Relaxed surfaces of Pt3InGe5 (Imm2)

Miller indices refer to the conventional cell with roughly a = 4.3 Å, b = 12.9 Å, c = 6.1 Å. A slab's termination, or an adsorbate's site, needn't be the most stable one. Unless it was free, the lattice is the bulk crystal's, which may come from another functional.

A (031) slab (15 Ge, 3 In and 9 Pt atoms), relaxed in r2SCAN with the first 9 atoms held:
27
Lattice="4.2767 0 0 2.1384 11.1894 0 0 0 23.1984" pbc="T T F"
In 2.138 3.695 10.725
Ge 4.277 7.425 10.685
Ge 2.138 11.117 10.739
Pt 2.138 8.648 11.493
Pt 2.138 1.099 11.62
Pt 4.277 5.065 11.692
Ge 4.277 2.439 12.427
Ge 2.138 6.229 12.514
Ge 4.277 9.856 12.486
In 4.277 9.891 7.094
Ge 4.277 2.476 7.288
Ge 2.138 6.145 7.318
Pt 2.138 3.678 8.027
Pt 4.277 0.084 8.207
Pt 4.277 7.298 8.162
Ge 2.138 8.655 8.877
Ge 2.138 1.228 8.991
Ge 4.277 4.882 8.99
Ge 2.138 1.235 14.2
Ge 4.277 4.939 14.256
In 2.138 8.666 14.268
Pt 4.277 2.45 14.986
Pt 2.138 6.072 15.088
Pt 4.277 10.075 15.117
Ge 2.138 3.622 15.849
Ge 4.277 0.047 15.897
Ge 4.277 7.367 15.879

A (101) slab (15 Ge, 3 In and 9 Pt atoms), relaxed in r2SCAN with the first 9 atoms held:
27
Lattice="7.4447 0 0 -3.7223 6.454 0 0 0 23.1173" pbc="T T F"
Ge 5.013 0 10.728
Ge 1.209 2.115 10.671
Ge 4.931 4.339 10.671
Pt 6.148 2.229 11.525
Pt 2.426 4.225 11.525
Pt 2.618 0 11.66
In 0.017 0 12.447
Ge 3.721 2.184 12.434
Ge -0.001 4.27 12.434
Ge 0.005 0 7.317
Ge 3.688 2.126 7.284
Ge -0.035 4.328 7.284
Pt 5.065 0 8.136
Pt 1.142 2.228 8.096
Pt 4.864 4.226 8.096
In 2.482 0 8.931
Ge 6.157 2.178 8.915
Ge 2.434 4.277 8.915
Ge 6.173 2.094 14.195
Ge 2.451 4.36 14.195
Ge 2.544 0 14.259
Pt 3.673 2.242 14.971
Pt -0.049 4.212 14.971
Pt 0.106 0 15.13
Ge 1.24 2.166 15.826
Ge 4.963 4.288 15.826
In 4.957 0 16.123

A (051) slab (25 Ge, 5 In and 15 Pt atoms), relaxed in r2SCAN with the first 18 atoms held:
45
Lattice="4.2767 0 0 2.1384 16.5449 0 0 0 26.6214" pbc="T T F"
In 4.277 3.877 11.11
Ge 2.138 10.272 11.522
Pt 2.138 5.421 11.764
Ge 2.138 0.199 11.924
Ge 4.277 6.733 12.32
Pt 4.277 1.53 12.537
Ge 2.138 13.125 12.656
Ge 2.138 3.011 13.04
Pt 4.277 14.491 13.186
In 4.277 9.488 13.487
Ge 2.138 15.883 13.9
Pt 2.138 11.032 14.142
Ge 2.138 5.81 14.301
Ge 4.277 12.344 14.697
Pt 4.277 7.141 14.914
Ge 4.277 2.191 15.033
Ge 2.138 8.622 15.418
Pt 2.138 3.557 15.563
Ge 4.274 5.479 7.317
Ge 2.137 1.875 8
Pt 2.136 6.727 7.975
Ge 4.276 8.21 8.197
Pt 4.275 3.205 8.496
In 2.137 14.74 8.625
Ge 2.137 4.578 9.182
Pt 4.276 16.304 9.43
Ge 4.276 11.16 9.493
Ge 4.277 1.055 9.952
Pt 2.138 12.442 10.204
Ge 2.136 7.568 10.292
Ge 4.277 13.909 10.638
Pt 4.275 8.909 10.818
In 4.277 15.156 15.893
Ge 4.278 4.869 16.28
Pt 4.277 0.157 16.501
Ge 2.14 11.477 16.684
Ge 2.14 1.451 17.164
Pt 4.279 12.771 17.222
Ge 4.278 7.871 17.375
Ge 2.141 14.22 17.743
Pt 2.14 9.206 17.904
In 2.139 3.929 18.477
Ge 4.278 10.557 18.525
Pt 4.278 5.721 18.632
Ge 2.14 6.983 19.223

A (010) slab (10 Ge, 2 In and 6 Pt atoms), relaxed in r2SCAN with the first 6 atoms held:
18
Lattice="4.2767 0 0 0 6.0937 0 0 0 25.133" pbc="T T F"
In 0 1.477 11.509
Pt 2.138 3.153 11.509
Ge 0 4.578 11.509
Ge 2.138 1.432 13.624
Ge 2.138 4.501 13.693
Pt 0 5.966 13.738
Ge 0 4.419 7.14
Ge 0 1.408 7.153
Pt 2.138 2.907 7.43
Ge 2.138 4.52 9.307
Pt 0 5.968 9.303
Ge 2.138 1.397 9.375
Pt 2.138 2.923 15.695
Ge 0 1.513 15.753
Ge 0 4.443 15.892
Pt 0 0.067 17.748
Ge 2.138 1.511 17.984
In 2.138 4.392 18.228
